Relaxed surfaces of Zr3SiC2 (P63/mmc)

Miller indices refer to the conventional cell with roughly a = 3.4 Å, c = 18.8 Å. A slab's termination, or an adsorbate's site, needn't be the most stable one. Unless it was free, the lattice is the bulk crystal's, which may come from another functional.

A (10-10) slab (12 C, 6 Si and 18 Zr atoms), relaxed in r2SCAN:
36
Lattice="3.3449 0 0 0 18.8437 0 0 0 26.5871" pbc="T T F"
Si 0 4.711 8.408
Zr 1.672 2.477 8.577
Zr 1.672 6.945 8.577
C 0 1.329 9.455
C 0 8.093 9.455
Si 1.672 4.711 10.206
Zr 1.672 0.048 10.547
Zr 1.672 9.374 10.547
Zr 0 2.719 11.388
Zr 0 6.703 11.388
C 0 10.785 11.378
C 0 17.48 11.378
C 1.672 1.435 12.347
C 1.672 7.987 12.347
Zr 1.672 12.019 12.285
Zr 1.672 16.246 12.285
Si 0 14.133 13.12
Zr 0 0 13.294
Zr 0 9.422 13.294
Si 0 4.711 13.467
C 1.672 10.857 14.24
C 1.672 17.409 14.24
Zr 1.672 2.597 14.302
Zr 1.672 6.825 14.302
C 0 1.363 15.209
C 0 8.058 15.209
Zr 0 12.141 15.199
Zr 0 16.124 15.199
Zr 1.672 9.47 16.04
Zr 1.672 18.796 16.04
Si 1.672 14.133 16.381
C 0 10.751 17.133
C 0 17.515 17.133
Zr 1.672 11.899 18.01
Zr 1.672 16.367 18.01
Si 0 14.133 18.179

A (10-10) slab with O added as an adsorbate (24 C, 1 O, 12 Si and 36 Zr atoms), relaxed in r2SCAN with the first 40 atoms held:
73
Lattice="6.6898 0 0 0 18.8437 0 0 0 26.5871" pbc="T T F"
Si 0 4.711 7.158
Si 3.345 4.711 7.158
Zr 1.672 2.477 7.327
Zr 5.017 2.477 7.327
Zr 1.672 6.945 7.327
Zr 5.017 6.945 7.327
C 0 1.329 8.205
C 3.345 1.329 8.205
C 0 8.093 8.205
C 3.345 8.093 8.205
Si 1.672 4.711 8.956
Si 5.017 4.711 8.956
Zr 1.672 0.048 9.297
Zr 5.017 0.048 9.297
Zr 1.672 9.374 9.297
Zr 5.017 9.374 9.297
Zr 0 2.719 10.138
Zr 3.345 2.719 10.138
Zr 0 6.703 10.138
Zr 3.345 6.703 10.138
C 0 10.785 10.128
C 3.345 10.785 10.128
C 0 17.48 10.128
C 3.345 17.48 10.128
Zr 1.672 12.019 11.035
Zr 5.017 12.019 11.035
Zr 1.672 16.246 11.035
Zr 5.017 16.246 11.035
C 1.672 1.435 11.097
C 5.017 1.435 11.097
C 1.672 7.987 11.097
C 5.017 7.987 11.097
Si 0 14.133 11.87
Si 3.345 14.133 11.87
Zr 0 0 12.044
Zr 3.345 0 12.044
Zr 0 9.422 12.044
Zr 3.345 9.422 12.044
Si 0 4.711 12.217
Si 3.345 4.711 12.217
C 1.684 10.857 12.988
C 5.006 10.857 12.988
C 1.683 17.413 12.988
C 5.007 17.413 12.988
Zr 1.672 2.596 13.052
Zr 5.018 2.596 13.052
Zr 1.672 6.826 13.053
Zr 5.018 6.826 13.053
C 3.345 8.058 13.948
Zr 0 12.113 13.93
Zr 0 16.151 13.927
C 0 1.367 13.955
C 3.345 1.365 13.951
C 0 8.054 13.956
Zr 3.345 12.157 13.977
Zr 3.345 16.105 13.978
Zr 1.68 9.475 14.796
Zr 5.009 9.475 14.796
Zr 1.677 18.798 14.794
Zr 5.013 18.798 14.794
Si 1.527 14.123 15.141
Si 5.162 14.123 15.141
C 0 10.749 15.818
C 3.345 10.718 15.933
C 0 17.517 15.861
C 3.345 17.559 15.913
Si 3.345 14.123 16.716
Zr 1.669 16.363 16.738
Zr 5.021 16.363 16.738
Zr 1.623 11.914 16.762
Zr 5.067 11.914 16.762
Si 0 14.239 17.138
O 0 12.779 18.007

A (10-10) slab (24 C, 12 Si and 36 Zr atoms), relaxed in r2SCAN with the first 40 atoms held:
72
Lattice="6.6898 0 0 0 18.8437 0 0 0 26.5871" pbc="T T F"
Si 0 4.711 7.158
Si 3.345 4.711 7.158
Zr 1.672 2.477 7.327
Zr 5.017 2.477 7.327
Zr 1.672 6.945 7.327
Zr 5.017 6.945 7.327
C 0 1.329 8.205
C 3.345 1.329 8.205
C 0 8.093 8.205
C 3.345 8.093 8.205
Si 1.672 4.711 8.956
Si 5.017 4.711 8.956
Zr 1.672 0.048 9.297
Zr 5.017 0.048 9.297
Zr 1.672 9.374 9.297
Zr 5.017 9.374 9.297
Zr 0 2.719 10.138
Zr 3.345 2.719 10.138
Zr 0 6.703 10.138
Zr 3.345 6.703 10.138
C 0 10.785 10.128
C 3.345 10.785 10.128
C 0 17.48 10.128
C 3.345 17.48 10.128
Zr 1.672 12.019 11.035
Zr 5.017 12.019 11.035
Zr 1.672 16.246 11.035
Zr 5.017 16.246 11.035
C 1.672 1.435 11.097
C 5.017 1.435 11.097
C 1.672 7.987 11.097
C 5.017 7.987 11.097
Si 0 14.133 11.87
Si 3.345 14.133 11.87
Zr 0 0 12.044
Zr 3.345 0 12.044
Zr 0 9.422 12.044
Zr 3.345 9.422 12.044
Si 0 4.711 12.217
Si 3.345 4.711 12.217
C 1.672 10.857 12.99
C 5.017 10.857 12.99
C 1.673 17.409 12.991
C 5.017 17.409 12.991
Zr 1.673 2.596 13.051
Zr 5.017 2.596 13.051
Zr 1.672 6.826 13.052
Zr 5.017 6.826 13.052
Zr 0 12.143 13.946
Zr 3.345 12.141 13.945
Zr 0 16.124 13.947
Zr 3.345 16.126 13.946
C 0 1.362 13.957
C 3.345 1.362 13.958
C 0 8.061 13.958
C 3.345 8.061 13.958
Zr 1.672 9.472 14.79
Zr 5.018 9.472 14.79
Zr 1.672 18.795 14.789
Zr 5.018 18.795 14.789
Si 1.672 14.133 15.125
Si 5.018 14.133 15.125
C 0 10.757 15.877
C 3.345 10.755 15.878
C 0 17.511 15.879
C 3.345 17.512 15.88
Zr 1.673 11.906 16.76
Zr 5.017 11.906 16.76
Zr 1.673 16.362 16.762
Zr 5.017 16.362 16.762
Si 0 14.135 16.92
Si 3.345 14.134 16.916
